Relaxed surfaces of MgPtO3 (R-3)

Miller indices refer to the conventional cell with roughly a = 5.2 Å, c = 13.8 Å. A slab's termination, or an adsorbate's site, needn't be the most stable one. Unless it was free, the lattice is the bulk crystal's, which may come from another functional.

A (0001) slab (6 Mg, 18 O and 6 Pt atoms), relaxed in r2SCAN:
30
Lattice="5.2 0 0 -2.6 4.5034 0 0 0 27.3664" pbc="T T F"
Mg 0 0 7.882
O 1.909 0.046 7.927
O 4.206 1.63 7.927
O 1.685 2.827 7.927
Pt 0 3.002 8.977
Pt 2.6 1.501 9.102
O 0.822 1.576 10.149
O -1.646 3.004 10.149
O 0.825 4.427 10.149
Mg 0 0 11.076
Mg 0 3.002 11.715
O 1.587 0.032 12.567
O 4.379 1.358 12.567
O 1.835 3.113 12.567
Pt 2.6 1.501 13.558
Pt 0 0 13.809
O 3.421 0.143 14.8
O 1.013 1.469 14.8
O 3.365 2.891 14.8
Mg 0 3.002 15.651
Mg 2.6 1.501 16.29
O -0.825 1.577 17.217
O 1.646 3 17.217
O -0.822 4.429 17.217
Pt 0 0 18.264
Pt 0 3.002 18.39
O 0.691 1.455 19.44
O -1.685 3.177 19.44
O 0.994 4.374 19.44
Mg 2.6 1.501 19.485
